Relaxed structures from a DFT study of N on Si's site in free-standing monolayer WSi2N4

They can include metastable forms and reference structures, such as a clean host or a free molecule. Learned potentials proposed many of the starting structures, and made any amorphous part.

A slab (N145Si71W36, charge -2, net moment 1 μB), relaxed in HSE06:
252
Lattice="17.3367 0 0 -8.6683 15.014 0 0 0 23" pbc="T T F"
N 7.223 0.836 7.847
N 10.116 0.837 7.847
N 2.893 3.337 7.84
N 5.78 3.337 7.839
N 8.668 3.338 7.836
N 11.557 3.337 7.839
N 14.447 3.336 7.848
N -1.445 5.844 7.832
N 1.447 5.85 7.823
N 4.337 5.843 7.836
N 7.224 5.843 7.835
N 10.112 5.843 7.834
N 13.001 5.842 7.835
N 8.668 8.35 7.843
N 11.555 8.35 7.842
N -2.891 8.351 7.837
N 0.001 8.354 7.836
N 2.894 8.355 7.837
N 5.782 8.351 7.844
N -1.447 10.855 7.849
N 1.449 10.857 7.849
N 1.441 0.84 7.883
N 4.333 0.836 7.854
N 13.008 0.839 7.863
N 15.896 0.841 7.884
N 0.001 3.336 7.852
N -4.341 10.856 7.857
N 4.343 10.859 7.858
N 7.229 10.858 7.866
N 10.11 10.857 7.864
N -5.789 13.359 7.884
N -2.896 13.354 7.86
N 0.001 13.354 7.853
N 2.898 13.356 7.862
N 5.791 13.361 7.886
N 8.67 13.361 7.893
Si -1.445 4.174 8.348
Si 1.448 4.179 8.336
Si 4.336 4.173 8.348
Si 7.223 4.173 8.343
Si 10.112 4.173 8.342
Si 13.001 4.172 8.347
Si -2.89 6.679 8.34
Si 0.001 6.682 8.336
Si 2.892 6.683 8.338
Si 5.781 6.679 8.345
Si 8.668 6.679 8.344
Si 11.556 6.678 8.343
Si -1.446 9.185 8.349
Si 1.447 9.186 8.349
Si 0 1.676 8.397
Si 2.891 1.672 8.369
Si 5.777 1.67 8.359
Si 8.668 1.67 8.35
Si 11.56 1.671 8.359
Si 14.45 1.673 8.382
Si -4.337 9.185 8.352
Si 4.339 9.187 8.353
Si 7.226 9.186 8.358
Si 10.111 9.185 8.356
Si -5.784 11.69 8.38
Si -2.893 11.687 8.365
Si 0.001 11.686 8.359
Si 2.896 11.689 8.365
Si 5.787 11.691 8.381
Si 8.67 11.692 8.389
Si -7.228 14.193 8.412
Si -4.339 14.188 8.382
Si -1.447 14.185 8.363
Si 1.448 14.186 8.363
Si 4.342 14.189 8.384
Si 7.231 14.194 8.414
N -0.003 1.679 10.124
N 2.901 1.663 10.092
N 5.776 1.666 10.084
N 8.668 1.666 10.075
N 11.559 1.666 10.085
N 14.449 1.667 10.107
N -1.451 4.176 10.07
N 1.456 4.196 10.055
N 4.342 4.169 10.073
N 7.223 4.173 10.069
N 10.11 4.172 10.068
N 12.995 4.168 10.072
N -2.893 6.682 10.065
N 0 6.686 10.062
N 2.895 6.69 10.064
N 5.782 6.679 10.071
N 8.667 6.679 10.07
N 11.554 6.677 10.069
N -4.336 9.181 10.078
N -1.445 9.183 10.076
N 1.447 9.185 10.076
N 4.338 9.187 10.079
N 7.227 9.186 10.084
N 10.11 9.184 10.082
N -5.788 11.691 10.105
N -2.893 11.683 10.09
N 0.001 11.683 10.085
N 2.895 11.686 10.091
N 5.789 11.693 10.106
N 8.671 11.699 10.115
N -7.238 14.203 10.142
N -4.343 14.185 10.107
N -1.447 14.181 10.089
N 1.448 14.181 10.089
N 4.346 14.188 10.109
N 7.245 14.206 10.143
W 5.776 0.002 11.338
W 8.668 0.001 11.328
W 11.56 0.003 11.338
W 1.466 2.533 11.301
W 4.333 2.501 11.338
W 7.224 2.505 11.316
W 10.11 2.505 11.316
W 13.001 2.503 11.334
W 0.002 5.019 11.3
W 2.902 5.021 11.303
W 5.781 5.007 11.315
W 8.667 5.008 11.311
W 11.552 5.006 11.311
W 14.436 5.014 11.303
W -4.337 7.509 11.313
W -1.446 7.511 11.313
W 1.447 7.514 11.312
W 4.338 7.514 11.314
W 7.225 7.511 11.317
W 10.111 7.51 11.316
W -5.781 10.01 11.327
W -2.89 10.011 11.325
W 0 10.012 11.323
W 2.892 10.014 11.326
W 5.783 10.016 11.331
W 8.669 10.018 11.336
W -4.337 12.516 11.344
W -1.446 12.513 11.332
W 1.446 12.514 11.332
W 4.339 12.518 11.346
W 0.011 0.032 11.422
W 2.883 0.01 11.371
W 14.457 0.011 11.372
W -1.454 2.527 11.352
W -7.225 12.53 11.372
W 7.23 12.53 11.368
N -1.471 4.207 12.533
N 1.472 4.209 12.519
N 2.876 1.683 12.594
N 5.793 1.678 12.562
N 8.667 1.674 12.559
N 11.543 1.677 12.564
N 14.436 1.684 12.598
N 0.027 1.846 12.643
N 4.337 4.18 12.561
N 7.226 4.175 12.554
N 10.107 4.175 12.553
N 12.991 4.181 12.555
N -2.893 6.673 12.553
N 0 6.674 12.55
N 2.895 6.68 12.552
N 5.781 6.675 12.555
N 8.668 6.673 12.555
N 11.554 6.672 12.554
N -4.333 9.166 12.562
N -1.444 9.172 12.562
N 1.445 9.174 12.563
N 4.335 9.173 12.564
N 7.224 9.171 12.568
N 10.114 9.168 12.566
N -5.773 11.658 12.577
N -2.887 11.672 12.575
N 0 11.675 12.571
N 2.888 11.675 12.576
N 5.778 11.669 12.583
N 8.669 11.673 12.595
N -7.215 14.197 12.65
N -4.329 14.178 12.591
N -1.442 14.18 12.573
N 1.442 14.181 12.574
N 4.33 14.182 12.593
N 7.225 14.19 12.63
N 0.509 2.249 13.88
Si 5.775 1.659 14.3
Si 8.661 1.663 14.293
Si 11.541 1.659 14.301
Si -1.502 4.13 14.254
Si 1.477 4.124 14.258
Si 4.328 4.148 14.304
Si 7.219 4.166 14.287
Si 10.104 4.167 14.286
Si 12.989 4.152 14.291
Si -2.886 6.648 14.289
Si 0.004 6.635 14.285
Si 2.888 6.655 14.289
Si 5.775 6.665 14.289
Si 8.665 6.668 14.288
Si 11.557 6.663 14.286
Si -4.325 9.151 14.295
Si -1.44 9.157 14.296
Si 1.443 9.159 14.296
Si 4.33 9.163 14.298
Si 7.223 9.171 14.301
Si 10.112 9.167 14.3
Si -5.764 11.642 14.314
Si -2.89 11.67 14.312
Si -0.001 11.668 14.305
Si 2.89 11.671 14.311
Si 5.777 11.67 14.322
Si 8.668 11.689 14.336
Si -4.357 14.186 14.346
Si -1.451 14.174 14.31
Si 1.445 14.173 14.309
Si 4.35 14.179 14.342
Si 2.78 1.609 14.399
Si 14.478 1.604 14.385
Si 7.225 14.246 14.422
Si -7.198 14.198 14.461
N -0.024 3.327 14.606
N 4.378 0.841 14.789
N 7.232 0.83 14.795
N 10.092 0.83 14.797
N 12.936 0.831 14.81
N 2.907 3.339 14.818
N 5.79 3.337 14.789
N 8.663 3.336 14.786
N 11.535 3.336 14.788
N 14.409 3.332 14.793
N -1.445 5.804 14.782
N 1.452 5.815 14.774
N 4.338 5.833 14.787
N 7.223 5.835 14.786
N 10.109 5.835 14.786
N 12.996 5.83 14.785
N -2.881 8.314 14.792
N 0.001 8.314 14.789
N 2.887 8.325 14.792
N 5.777 8.33 14.793
N 8.667 8.328 14.795
N 11.56 8.325 14.791
N -4.314 10.799 14.802
N -1.44 10.824 14.8
N 1.441 10.826 14.801
N 4.324 10.819 14.805
N 7.221 10.822 14.81
N 10.116 10.815 14.806
N -5.731 13.251 14.821
N -2.881 13.332 14.809
N -0.002 13.334 14.803
N 2.879 13.333 14.81
N 5.756 13.296 14.826
N 8.665 13.316 14.85
N 15.722 0.752 14.984
N 1.733 0.614 15.177

A slab (N145Si71W36, charge -2, net moment 1 μB), relaxed in HSE06:
252
Lattice="17.3367 0 0 -8.6683 15.014 0 0 0 23" pbc="T T F"
N 1.441 0.841 7.914
N 4.331 0.837 7.889
N 7.222 0.837 7.875
N 10.115 0.837 7.875
N 13.006 0.837 7.889
N 15.895 0.841 7.914
N 0 3.338 7.878
N 2.892 3.336 7.873
N 5.78 3.337 7.866
N 8.668 3.338 7.862
N 11.556 3.337 7.866
N 14.445 3.336 7.873
N -1.446 5.848 7.856
N 1.446 5.848 7.856
N 4.336 5.844 7.864
N 7.225 5.845 7.862
N 10.112 5.845 7.862
N 13 5.844 7.864
N -2.893 8.354 7.866
N 0 8.355 7.865
N 2.893 8.354 7.866
N 5.782 8.352 7.872
N 8.668 8.352 7.872
N 11.554 8.352 7.872
N -4.342 10.859 7.888
N -1.448 10.857 7.879
N 1.448 10.857 7.879
N 4.342 10.859 7.888
N 7.228 10.859 7.897
N 10.108 10.859 7.897
N -5.79 13.361 7.916
N -2.897 13.356 7.892
N 0 13.354 7.882
N 2.897 13.356 7.892
N 5.79 13.361 7.916
N 8.668 13.362 7.925
Si 0 1.677 8.425
Si 2.889 1.673 8.407
Si 5.777 1.671 8.387
Si 8.668 1.67 8.377
Si 11.56 1.671 8.387
Si 14.447 1.673 8.407
Si -1.447 4.177 8.37
Si 1.447 4.177 8.37
Si 4.336 4.173 8.375
Si 7.224 4.174 8.369
Si 10.113 4.174 8.369
Si 13 4.173 8.375
Si -2.891 6.682 8.367
Si 0 6.682 8.365
Si 2.891 6.682 8.367
Si 5.781 6.68 8.372
Si 8.668 6.681 8.372
Si 11.556 6.68 8.372
Si -4.338 9.187 8.382
Si -1.447 9.186 8.378
Si 1.447 9.186 8.378
Si 4.338 9.187 8.382
Si 7.226 9.188 8.388
Si 10.111 9.188 8.388
Si -5.786 11.692 8.412
Si -2.895 11.689 8.395
Si 0 11.687 8.388
Si 2.895 11.689 8.395
Si 5.786 11.692 8.412
Si 8.668 11.694 8.422
Si -7.229 14.195 8.444
Si -4.341 14.189 8.415
Si -1.448 14.186 8.392
Si 1.448 14.186 8.392
Si 4.34 14.189 8.415
Si 7.229 14.195 8.444
N 2.896 1.666 10.131
N 5.777 1.667 10.112
N 8.668 1.667 10.102
N 11.559 1.667 10.113
N 14.441 1.666 10.132
N -1.454 4.187 10.091
N 1.454 4.187 10.09
N 4.343 4.168 10.099
N 7.226 4.175 10.095
N 10.111 4.175 10.095
N 12.993 4.168 10.1
N -2.894 6.686 10.093
N 0 6.686 10.091
N 2.894 6.686 10.093
N 5.782 6.68 10.098
N 8.668 6.681 10.098
N 11.554 6.68 10.098
N -4.337 9.185 10.108
N -1.446 9.184 10.105
N 1.446 9.184 10.105
N 4.337 9.185 10.108
N 7.227 9.187 10.113
N 10.109 9.187 10.113
N -5.788 11.694 10.137
N -2.894 11.685 10.121
N 0 11.683 10.115
N 2.894 11.685 10.121
N 5.788 11.694 10.137
N 8.668 11.702 10.147
N -4.344 14.187 10.14
N -1.448 14.181 10.118
N 1.448 14.181 10.118
N 4.344 14.187 10.14
N 0 1.683 10.151
N -7.238 14.205 10.173
N 7.237 14.205 10.173
W 7.226 2.507 11.341
W 10.11 2.507 11.342
W 0 5.018 11.33
W 2.902 5.016 11.329
W 5.783 5.008 11.34
W 8.668 5.01 11.338
W 11.553 5.008 11.34
W 14.434 5.016 11.329
W -4.337 7.512 11.343
W -1.446 7.512 11.341
W 1.446 7.512 11.341
W 4.337 7.512 11.343
W 7.225 7.512 11.346
W 10.111 7.512 11.346
W 0 0.035 11.446
W 2.882 0.012 11.405
W 5.777 0.003 11.368
W 8.668 0.002 11.356
W 11.559 0.003 11.368
W 14.454 0.012 11.405
W -1.461 2.533 11.356
W 1.461 2.533 11.356
W 4.335 2.503 11.365
W 13.001 2.503 11.365
W -5.782 10.014 11.359
W -2.891 10.013 11.355
W 0 10.012 11.352
W 2.891 10.013 11.355
W 5.782 10.014 11.359
W 8.668 10.02 11.367
W -7.227 12.533 11.403
W -4.338 12.518 11.377
W -1.446 12.514 11.362
W 1.446 12.514 11.362
W 4.338 12.518 11.377
W 7.227 12.533 11.403
N 2.889 1.683 12.636
N 5.798 1.68 12.59
N 8.668 1.677 12.585
N 11.538 1.68 12.59
N 14.448 1.682 12.636
N 0 1.834 12.644
N -1.477 4.205 12.555
N 1.477 4.205 12.555
N 4.343 4.182 12.584
N 7.228 4.177 12.58
N 10.108 4.177 12.58
N 12.994 4.182 12.584
N -2.893 6.675 12.582
N 0 6.673 12.579
N 2.893 6.675 12.581
N 5.781 6.674 12.583
N 8.668 6.674 12.584
N 11.555 6.674 12.583
N -4.333 9.169 12.592
N -1.444 9.172 12.591
N 1.444 9.172 12.591
N 4.333 9.169 12.592
N 7.223 9.17 12.597
N 10.113 9.171 12.597
N -5.775 11.663 12.611
N -2.886 11.673 12.606
N 0 11.674 12.6
N 2.886 11.673 12.606
N 5.775 11.663 12.611
N 8.668 11.676 12.628
N -4.328 14.181 12.625
N -1.441 14.181 12.603
N 1.441 14.181 12.603
N 4.328 14.181 12.625
N -7.22 14.201 12.675
N 7.22 14.201 12.675
N -0.001 1.943 14.014
Si 5.806 1.663 14.324
Si 8.668 1.665 14.318
Si 11.53 1.663 14.324
Si -1.471 4.131 14.284
Si 1.47 4.131 14.284
Si 4.333 4.151 14.321
Si 7.226 4.17 14.313
Si 10.111 4.171 14.313
Si 13.003 4.15 14.321
Si -2.886 6.648 14.317
Si 0 6.637 14.313
Si 2.885 6.648 14.317
Si 5.777 6.664 14.316
Si 8.668 6.67 14.316
Si 11.56 6.664 14.316
Si -4.326 9.154 14.326
Si -1.441 9.156 14.325
Si 1.441 9.156 14.325
Si 4.326 9.154 14.325
Si 7.224 9.17 14.331
Si 10.112 9.17 14.331
Si -5.767 11.65 14.349
Si 5.767 11.65 14.349
Si -2.888 11.666 14.341
Si 0 11.665 14.334
Si 2.887 11.666 14.341
Si -1.445 14.171 14.339
Si 1.445 14.171 14.339
Si 2.882 1.596 14.433
Si 14.454 1.596 14.434
Si 8.668 11.696 14.369
Si -4.346 14.177 14.377
Si 4.346 14.177 14.378
Si -7.197 14.221 14.474
Si 7.196 14.221 14.475
N 0 3.305 14.585
N 4.429 0.83 14.836
N 7.248 0.829 14.824
N 10.088 0.829 14.824
N 12.907 0.83 14.836
N 2.908 3.331 14.821
N 5.795 3.339 14.814
N 8.668 3.338 14.812
N 11.541 3.34 14.814
N 14.429 3.331 14.821
N -1.445 5.808 14.809
N 1.445 5.808 14.809
N 4.338 5.83 14.814
N 7.226 5.837 14.815
N 10.111 5.837 14.815
N 12.998 5.83 14.814
N -2.882 8.316 14.821
N 0 8.313 14.818
N 2.882 8.316 14.821
N 5.777 8.327 14.822
N 8.668 8.329 14.825
N 11.56 8.327 14.822
N -4.316 10.804 14.834
N -1.44 10.822 14.831
N 1.439 10.822 14.831
N 4.316 10.804 14.834
N 7.222 10.82 14.84
N 10.115 10.82 14.84
N -2.874 13.327 14.841
N 0 13.331 14.833
N 2.874 13.327 14.841
N -5.736 13.264 14.857
N 5.735 13.263 14.857
N 8.668 13.329 14.882
N 1.76 0.663 15.143
N 15.575 0.662 15.144

A slab (N145Si71W36, charge -1), relaxed in HSE06:
252
Lattice="17.3367 0 0 -8.6683 15.014 0 0 0 23" pbc="T T F"
N 1.439 0.84 7.934
N 4.329 0.837 7.91
N 7.22 0.836 7.896
N 10.113 0.836 7.895
N 13.005 0.837 7.907
N 15.896 0.84 7.933
N 0.001 3.335 7.908
N 2.891 3.337 7.895
N 5.779 3.337 7.89
N 8.667 3.337 7.886
N 11.556 3.336 7.888
N 14.446 3.335 7.896
N -1.445 5.842 7.885
N 1.447 5.845 7.884
N 4.337 5.843 7.888
N 7.224 5.843 7.886
N 10.112 5.842 7.885
N 13.001 5.841 7.886
N -2.891 8.349 7.889
N 5.782 8.35 7.893
N 8.669 8.349 7.893
N 11.556 8.348 7.893
N 0 8.35 7.888
N 2.893 8.352 7.888
N -4.341 10.854 7.906
N -1.448 10.853 7.899
N 1.448 10.854 7.898
N 4.341 10.856 7.905
N 7.228 10.855 7.912
N 10.11 10.854 7.912
N -5.789 13.357 7.93
N -2.897 13.353 7.908
N -0.001 13.352 7.9
N 2.896 13.354 7.908
N 5.789 13.359 7.93
N 8.669 13.358 7.934
Si -0.001 1.674 8.443
Si 2.888 1.672 8.411
Si 5.777 1.67 8.401
Si 8.667 1.669 8.392
Si 11.557 1.67 8.399
Si 14.446 1.671 8.415
Si -1.446 4.173 8.39
Si 1.448 4.176 8.385
Si 4.337 4.173 8.391
Si 7.224 4.173 8.387
Si 10.112 4.173 8.386
Si 13 4.172 8.389
Si -2.892 6.679 8.384
Si 0 6.68 8.382
Si 2.893 6.682 8.383
Si 5.782 6.679 8.389
Si 8.669 6.679 8.388
Si 11.556 6.678 8.388
Si -4.337 9.183 8.396
Si -1.446 9.183 8.392
Si 1.447 9.184 8.392
Si 4.338 9.186 8.396
Si 7.226 9.184 8.4
Si 10.112 9.183 8.4
Si -5.784 11.687 8.42
Si -2.894 11.685 8.406
Si 0 11.684 8.4
Si 2.894 11.686 8.406
Si 5.785 11.688 8.419
Si 8.669 11.689 8.426
Si -7.229 14.19 8.444
Si -4.339 14.186 8.421
Si -1.448 14.184 8.404
Si 1.446 14.184 8.403
Si 4.339 14.187 8.421
Si 7.229 14.191 8.446
N 2.886 1.675 10.143
N 5.776 1.667 10.13
N 8.666 1.666 10.121
N 11.555 1.665 10.127
N 14.442 1.664 10.145
N -1.451 4.171 10.118
N 1.458 4.182 10.115
N 4.341 4.17 10.121
N 7.224 4.173 10.116
N 10.11 4.173 10.115
N 12.995 4.168 10.117
N -2.893 6.681 10.113
N 0.001 6.681 10.112
N 2.896 6.689 10.112
N 5.783 6.679 10.118
N 8.669 6.679 10.118
N 11.556 6.677 10.117
N -4.336 9.18 10.125
N -1.445 9.18 10.122
N 1.446 9.183 10.122
N 4.338 9.185 10.125
N 7.228 9.184 10.129
N 10.112 9.183 10.129
N -5.786 11.689 10.148
N -2.893 11.682 10.135
N 0 11.681 10.13
N 2.893 11.683 10.135
N 5.787 11.69 10.147
N -4.343 14.185 10.149
N -1.448 14.18 10.132
N 1.446 14.18 10.132
N 4.342 14.185 10.149
N -0.002 1.68 10.178
N 8.671 11.696 10.155
N -7.238 14.2 10.178
N 7.245 14.201 10.179
W 0.003 5.017 11.347
W 14.435 5.014 11.349
W 2.884 0.007 11.408
W 5.777 0.002 11.38
W 8.667 0 11.371
W 11.557 0.001 11.379
W 14.452 0.007 11.408
W 1.47 2.527 11.379
W 4.337 2.503 11.381
W 7.224 2.505 11.362
W 10.108 2.504 11.361
W 12.993 2.501 11.375
W 15.862 2.518 11.393
W 2.905 5.026 11.351
W 5.783 5.008 11.361
W 8.668 5.008 11.358
W 11.552 5.007 11.358
W -4.336 7.509 11.362
W -1.446 7.51 11.36
W 1.447 7.514 11.359
W 4.34 7.516 11.361
W 7.226 7.512 11.363
W 10.113 7.51 11.363
W -5.78 10.011 11.374
W -2.89 10.011 11.37
W 0 10.011 11.368
W 2.892 10.013 11.37
W 5.783 10.015 11.374
W 8.67 10.017 11.38
W -7.225 12.526 11.41
W -4.337 12.514 11.387
W -1.446 12.513 11.376
W 1.445 12.513 11.375
W 4.337 12.516 11.387
W 7.228 12.526 11.407
W 0.009 0.021 11.45
N 2.897 1.676 12.634
N 5.79 1.676 12.607
N 8.666 1.673 12.604
N 11.541 1.675 12.607
N 14.42 1.679 12.634
N -1.47 4.2 12.57
N 1.477 4.231 12.573
N 4.341 4.18 12.607
N 7.227 4.175 12.601
N 10.108 4.174 12.599
N 12.992 4.178 12.601
N -2.89 6.67 12.601
N 0.002 6.671 12.597
N 2.895 6.682 12.601
N 5.783 6.675 12.602
N 8.669 6.673 12.603
N 11.556 6.672 12.602
N -4.332 9.167 12.61
N -1.444 9.171 12.608
N 1.445 9.173 12.608
N 4.336 9.174 12.609
N 7.225 9.172 12.613
N 10.115 9.17 12.613
N -5.774 11.664 12.623
N -2.887 11.673 12.619
N 0 11.674 12.614
N 2.887 11.674 12.618
N 5.778 11.669 12.624
N 8.669 11.674 12.636
N -4.331 14.179 12.632
N -1.443 14.18 12.616
N 1.441 14.18 12.616
N 4.329 14.18 12.632
N -0.05 1.793 12.732
N -7.216 14.194 12.678
N 7.224 14.186 12.662
N 0.53 2.294 13.802
Si 5.782 1.659 14.347
Si 8.663 1.663 14.339
Si 11.54 1.659 14.345
Si -1.516 4.126 14.279
Si 1.529 4.174 14.313
Si 4.348 4.156 14.347
Si 7.227 4.169 14.335
Si 10.107 4.168 14.333
Si 12.988 4.153 14.339
Si -2.886 6.647 14.338
Si 0.003 6.646 14.329
Si 2.901 6.671 14.338
Si 5.783 6.67 14.336
Si 8.67 6.671 14.336
Si 11.558 6.665 14.336
Si -4.326 9.155 14.344
Si -1.442 9.16 14.342
Si 1.444 9.164 14.342
Si 4.335 9.17 14.344
Si 7.226 9.174 14.348
Si 10.114 9.171 14.348
Si -0.001 11.669 14.349
Si 2.823 1.609 14.427
Si 14.471 1.598 14.423
Si -5.77 11.654 14.362
Si -2.89 11.669 14.356
Si 2.889 11.672 14.355
Si 5.777 11.672 14.364
Si 8.667 11.69 14.378
Si -4.35 14.179 14.382
Si -1.449 14.173 14.353
Si 1.444 14.172 14.353
Si 4.345 14.177 14.382
Si -7.214 14.204 14.477
Si 7.22 14.245 14.457
N 0.015 3.281 14.555
N 4.375 0.837 14.838
N 7.232 0.829 14.837
N 10.093 0.829 14.837
N 12.938 0.83 14.848
N 5.795 3.336 14.834
N 8.667 3.335 14.83
N 11.539 3.334 14.831
N 14.416 3.326 14.834
N -1.435 5.788 14.82
N 1.456 5.829 14.832
N 4.342 5.835 14.831
N 7.227 5.837 14.831
N 10.112 5.835 14.83
N 13 5.828 14.83
N -2.88 8.313 14.836
N 0.001 8.315 14.832
N 2.89 8.332 14.837
N 5.78 8.333 14.836
N 8.669 8.331 14.838
N 11.561 8.328 14.837
N -4.319 10.809 14.845
N -1.441 10.825 14.842
N 1.441 10.828 14.842
N 4.326 10.824 14.845
N 7.222 10.826 14.85
N 10.115 10.823 14.849
N -2.882 13.333 14.849
N -0.002 13.335 14.844
N 2.878 13.333 14.849
N 2.919 3.336 14.852
N -5.746 13.279 14.861
N 5.757 13.301 14.861
N 8.663 13.324 14.881
N 15.737 0.762 14.999
N 1.648 0.683 15.116

A slab (N145Si71W36, charge -2, net moment 1 μB), relaxed in HSE06:
252
Lattice="17.3367 0 0 -8.6683 15.014 0 0 0 23" pbc="T T F"
N 1.445 0.838 7.888
N 4.345 0.834 7.857
N 7.238 0.833 7.868
N 10.128 0.835 7.888
N 13.016 0.837 7.914
N 15.898 0.838 7.92
N 0.004 3.335 7.888
N 2.899 3.342 7.851
N 5.794 3.339 7.855
N 8.683 3.338 7.874
N 11.569 3.336 7.894
N 14.454 3.331 7.908
N -1.441 5.835 7.892
N 1.45 5.849 7.858
N 7.236 5.846 7.869
N 10.124 5.842 7.884
N 13.009 5.836 7.897
N 4.344 5.85 7.855
N -2.887 8.34 7.893
N 0.003 8.346 7.88
N 8.676 8.349 7.884
N 11.562 8.344 7.894
N 2.896 8.354 7.868
N 5.787 8.353 7.874
N -4.334 10.846 7.893
N -1.441 10.845 7.887
N 1.451 10.851 7.884
N 4.342 10.856 7.888
N 7.229 10.854 7.894
N 10.113 10.851 7.897
N -2.884 13.346 7.879
N 0.01 13.348 7.884
N -5.781 13.351 7.891
N 2.902 13.353 7.898
N 5.788 13.356 7.914
N 8.667 13.355 7.907
Si 0.006 1.672 8.419
Si 2.9 1.672 8.365
Si 5.791 1.67 8.366
Si 8.68 1.669 8.385
Si 11.569 1.669 8.411
Si 14.456 1.669 8.437
Si -1.438 4.167 8.409
Si 1.453 4.178 8.365
Si 4.346 4.178 8.356
Si 7.237 4.175 8.373
Si 10.125 4.172 8.393
Si 13.011 4.167 8.412
Si -2.884 6.671 8.404
Si 0.005 6.675 8.384
Si 2.897 6.683 8.367
Si 5.789 6.682 8.373
Si 8.679 6.679 8.388
Si 11.566 6.674 8.402
Si -4.331 9.177 8.404
Si -1.442 9.177 8.396
Si 1.45 9.181 8.386
Si 4.341 9.185 8.385
Si 7.231 9.185 8.393
Si 10.118 9.182 8.402
Si -5.778 11.683 8.404
Si -2.887 11.68 8.396
Si 0.005 11.681 8.394
Si 2.896 11.684 8.4
Si 5.785 11.687 8.411
Si 8.67 11.687 8.412
Si -7.224 14.188 8.409
Si -4.329 14.183 8.384
Si -1.437 14.181 8.386
Si 1.454 14.183 8.4
Si 4.343 14.185 8.424
Si 7.229 14.188 8.437
N 0.007 1.673 10.148
N 2.912 1.669 10.085
N 5.797 1.666 10.092
N 8.679 1.669 10.111
N 11.568 1.669 10.136
N -1.44 4.156 10.135
N 1.457 4.19 10.085
N 4.359 4.185 10.08
N 7.239 4.178 10.099
N 10.126 4.172 10.118
N 13.015 4.162 10.138
N -2.884 6.665 10.131
N 0.004 6.676 10.11
N 2.896 6.689 10.092
N 5.793 6.683 10.099
N 8.684 6.682 10.114
N 11.567 6.675 10.129
N -4.33 9.178 10.131
N -1.446 9.175 10.122
N 1.446 9.177 10.113
N 4.34 9.184 10.111
N 7.232 9.186 10.118
N 10.12 9.182 10.129
N -5.783 11.686 10.13
N -2.89 11.676 10.122
N 0.002 11.679 10.121
N 2.89 11.682 10.126
N 5.784 11.686 10.136
N 8.667 11.693 10.138
N -7.234 14.191 10.134
N -4.33 14.182 10.11
N -1.443 14.18 10.113
N 1.449 14.178 10.126
N 4.343 14.185 10.149
N 14.462 1.663 10.165
N 7.226 14.196 10.165
W 2.895 0.011 11.347
W 5.782 0.005 11.347
W 1.48 2.523 11.319
W 4.357 2.515 11.318
W 7.232 2.507 11.341
W 0.012 5.005 11.348
W 2.911 5.018 11.318
W 5.795 5.014 11.332
W 1.45 7.507 11.348
W 4.343 7.512 11.342
W 0.003 0.019 11.413
W 8.669 0.001 11.358
W 11.558 0 11.378
W 14.452 0.003 11.412
W -1.426 2.496 11.414
W 10.116 2.505 11.359
W 13.014 2.494 11.394
W -2.879 4.996 11.374
W 8.679 5.01 11.351
W 11.568 5.003 11.37
W -4.325 7.506 11.374
W -1.439 7.503 11.363
W 7.234 7.513 11.351
W 10.123 7.513 11.366
W -5.775 10.017 11.373
W -2.887 10.011 11.366
W 0.001 10.008 11.36
W 2.89 10.009 11.358
W 5.783 10.011 11.359
W 8.672 10.019 11.37
W -7.226 12.525 11.374
W -4.334 12.519 11.362
W -1.446 12.513 11.36
W 1.444 12.511 11.366
W 4.334 12.512 11.378
W 7.222 12.526 11.394
N 2.927 1.701 12.548
N 1.492 4.187 12.548
N 5.781 1.677 12.579
N 8.662 1.674 12.592
N 11.537 1.673 12.607
N -1.431 4.169 12.603
N 4.356 4.183 12.562
N 7.228 4.178 12.581
N 10.113 4.173 12.599
N 13.009 4.17 12.618
N -2.875 6.662 12.613
N 0.013 6.666 12.592
N 2.898 6.671 12.579
N 5.788 6.673 12.581
N 8.676 6.678 12.596
N 11.563 6.674 12.61
N -4.327 9.18 12.612
N -1.443 9.172 12.603
N 1.445 9.166 12.596
N 4.336 9.167 12.592
N 7.225 9.174 12.599
N 10.117 9.179 12.61
N -5.781 11.696 12.613
N -2.891 11.68 12.603
N -0.004 11.676 12.602
N 2.88 11.669 12.608
N 5.773 11.657 12.607
N 8.671 11.684 12.617
N -7.218 14.192 12.602
N -4.334 14.195 12.592
N -1.453 14.185 12.595
N 1.433 14.176 12.608
N 4.322 14.173 12.631
N 0.13 1.743 12.665
N 14.452 1.656 12.663
N 7.215 14.19 12.663
N 0.256 1.817 14.083
Si 2.889 1.715 14.265
Si 5.763 1.676 14.308
Si 8.642 1.667 14.321
Si 11.514 1.658 14.339
Si -1.421 4.033 14.326
Si 1.485 4.148 14.265
Si 4.36 4.185 14.291
Si 7.231 4.176 14.31
Si 10.114 4.17 14.329
Si -2.868 6.623 14.347
Si -0.002 6.628 14.321
Si 2.889 6.656 14.308
Si 5.787 6.677 14.31
Si 8.676 6.677 14.325
Si 11.569 6.667 14.34
Si -4.336 9.174 14.343
Si -1.452 9.156 14.333
Si 1.43 9.153 14.325
Si 4.32 9.154 14.322
Si 7.224 9.177 14.329
Si 10.113 9.188 14.34
Si 5.748 11.645 14.339
Si -5.811 11.721 14.346
Si -2.91 11.681 14.332
Si -0.02 11.666 14.332
Si 2.868 11.661 14.34
Si -4.374 14.2 14.321
Si -1.471 14.178 14.325
Si 1.42 14.17 14.34
Si -7.331 14.269 14.325
Si 13.014 4.139 14.351
Si 8.647 11.704 14.351
Si 4.311 14.167 14.378
Si 14.438 1.572 14.454
Si 7.136 14.22 14.454
N 1.349 1.012 14.656
N 0.106 3.166 14.656
N 7.195 0.835 14.824
N 10.061 0.826 14.836
N 4.306 0.857 14.812
N 5.788 3.344 14.81
N 8.662 3.338 14.824
N 11.542 3.333 14.839
N 2.932 3.361 14.794
N -1.415 5.748 14.833
N 1.451 5.804 14.813
N 4.345 5.843 14.81
N 7.228 5.842 14.82
N 10.114 5.84 14.836
N 13.007 5.821 14.847
N -2.889 8.314 14.84
N -0.01 8.307 14.829
N 2.876 8.316 14.824
N 5.777 8.335 14.824
N 8.67 8.342 14.836
N 11.556 8.341 14.845
N -1.466 10.831 14.835
N 1.419 10.82 14.835
N 4.301 10.802 14.836
N 7.213 10.832 14.838
N -4.358 10.858 14.84
N 10.1 10.856 14.847
N -0.034 13.335 14.835
N 2.845 13.32 14.848
N -5.843 13.417 14.833
N -2.925 13.354 14.828
N 12.888 0.815 14.857
N 14.439 3.301 14.857
N 5.705 13.256 14.856
N 8.634 13.357 14.856
N 15.584 0.656 15.149
